Relaxed surfaces of GaTaO4 (P2/c)

Miller indices refer to the conventional cell with roughly a = 4.6 Å, b = 5.6 Å, c = 5.0 Å, beta = 90.5°. A slab's termination, or an adsorbate's site, needn't be the most stable one. Unless it was free, the lattice is the bulk crystal's, which may come from another functional.

A (111) slab (8 Ga, 32 O and 8 Ta atoms), relaxed in r2SCAN:
48
Lattice="6.7969 0 0 3.1372 6.5071 0 0 0 25.959" pbc="T T F"
O 3.323 5.828 7.517
O 5.383 3.775 7.837
O 7.527 5.557 7.833
O 2.357 3.331 8.39
Ga 7.197 3.774 8.415
Ta 5.564 0.307 8.521
O 7.111 1.782 8.504
Ta 3.925 4.482 8.668
Ga 2.131 1.465 9.041
O 4.095 1.434 9.2
O 5.119 6.072 9.512
O 9.233 5.836 9.98
O 6.97 4.093 10.323
O 4.307 3.889 10.595
O 2.111 2.055 10.871
Ga 4.053 2.073 11.221
Ta 5.579 5.382 11.29
O 5.968 1.665 11.404
O 3.914 0.07 11.602
Ta 7.405 2.855 11.776
Ga 8.97 6.182 11.857
O 4.141 6.21 12.221
O 8.777 4.342 12.429
O 6.103 4.133 12.766
O 3.831 2.374 13.193
O 1.157 2.165 13.53
O 5.793 0.297 13.738
Ga 0.964 0.325 14.102
Ta 2.529 3.652 14.183
O 6.02 6.437 14.357
O 3.966 4.842 14.555
Ta 4.355 1.125 14.669
Ga 5.881 4.434 14.738
O 7.823 4.452 15.088
O 5.627 2.618 15.364
O 2.964 2.414 15.636
O 0.701 0.671 15.979
O 4.815 0.435 16.447
O 5.84 5.073 16.759
Ga 7.803 5.042 16.918
Ta 6.009 2.026 17.291
Ta 4.37 6.2 17.438
Ga 2.737 2.734 17.544
O 2.823 4.726 17.455
O 7.578 3.176 17.569
O 2.407 0.95 18.126
O 4.551 2.732 18.122
O 6.611 0.679 18.442
